Relaxed surfaces of TeRh2 (I4/mmm)

Miller indices refer to the conventional cell with roughly a = 4.0 Å, c = 6.9 Å. A slab's termination, or an adsorbate's site, needn't be the most stable one. Unless it was free, the lattice is the bulk crystal's, which may come from another functional.

A (114) slab (40 Rh and 20 Te atoms), relaxed in r2SCAN with the first 24 atoms held:
60
Lattice="7.2865 0 0 2.5376 10.7637 0 0 0 27.4874" pbc="T T F"
Rh 7.531 1.715 11.322
Rh 6.344 4.406 11.322
Rh 5.157 7.097 11.322
Rh 3.97 9.788 11.322
Te 2.701 1.192 12.014
Te 7.613 6.573 12.014
Rh 5.157 0.668 12.706
Rh 3.97 3.359 12.706
Rh 2.782 6.05 12.706
Rh 8.882 8.741 12.706
Te 6.426 2.835 13.398
Te 4.051 8.217 13.398
Rh 1.595 2.311 14.09
Rh 7.694 5.002 14.09
Rh 6.507 7.693 14.09
Rh 5.32 10.384 14.09
Te 2.864 4.478 14.782
Te 7.776 9.86 14.782
Rh 6.507 1.264 15.474
Rh 5.32 3.955 15.474
Rh 4.133 6.645 15.474
Rh 2.946 9.336 15.474
Te 1.677 0.74 16.166
Te 6.589 6.122 16.166
Rh 4.773 9.859 7.028
Rh 6.185 7.658 7.358
Te 3.46 1.367 7.671
Te 8.64 6.886 7.777
Rh 5.887 0.974 8.517
Rh 4.655 3.548 8.516
Rh 3.858 6.436 8.534
Rh 2.554 9.071 8.542
Rh 6.418 5.487 8.716
Rh 1.246 0.696 8.881
Te 7.265 3.085 9.094
Te 4.992 8.669 9.26
Rh 7.51 8.084 9.918
Rh 3.731 0.044 9.995
Rh 2.486 2.808 10.047
Rh 1.49 5.483 10.039
Te 3.931 4.893 10.577
Te 8.766 10.281 10.579
Rh 2.906 2.905 16.846
Rh 1.73 5.57 16.844
Rh 7.814 8.287 16.849
Rh 4.105 0.187 16.851
Te 5.398 2.379 17.512
Te 3.019 7.766 17.511
Rh 0.574 1.856 18.231
Rh 6.669 4.553 18.228
Rh 5.482 7.244 18.224
Rh 4.299 9.933 18.231
Te 1.809 4.015 18.985
Te 6.725 9.396 18.992
Rh 5.523 0.765 19.41
Rh 4.283 3.564 19.402
Rh 3.143 6.147 19.402
Rh 9.199 8.943 19.409
Te 0.588 0.254 20.311
Te 5.492 5.644 20.306
